Relaxed point defects in NdPt2Ge2 (P4/nmm)

Each is one defect in a periodic cell, named by the atoms that it adds and removes. Nearby atoms may have rearranged, and its site needn't be the most stable one. Unless it was free, the lattice is the bulk crystal's, which may come from another functional.

One interstitial H atom (Ge8HNd4Pt8), relaxed in r2SCAN with the lattice free:
21
Lattice="-4.3401 -4.3699 -0.0001 4.34 0.0001 -10.0593 17.3602 0.0003 -20.1186" pbc="T T T"
Pt 14.086 -3.3 -23.934
Nd 16.273 -1.143 -22.646
Ge 14.103 -3.3 -21.483
Pt 11.933 -3.3 -20.186
Pt 14.103 -1.116 -20.109
Ge 11.933 -1.224 -18.779
Nd 9.761 -3.301 -17.577
Pt 11.933 -1.139 -16.317
Ge 7.593 -3.301 -15.127
Ge 9.763 -1.116 -15.087
Pt 5.441 -3.301 -13.874
Nd 7.593 -1.088 -12.587
Ge 5.423 -3.301 -11.424
Pt 3.253 -3.301 -10.074
Pt 5.423 -1.116 -10.05
Ge 3.253 -1.007 -8.72
H 3.253 -3.301 -8.386
Nd 1.085 -3.301 -7.517
Pt 3.253 -1.092 -6.258
Ge -1.087 -3.301 -5.016
Ge 1.083 -1.116 -5.028
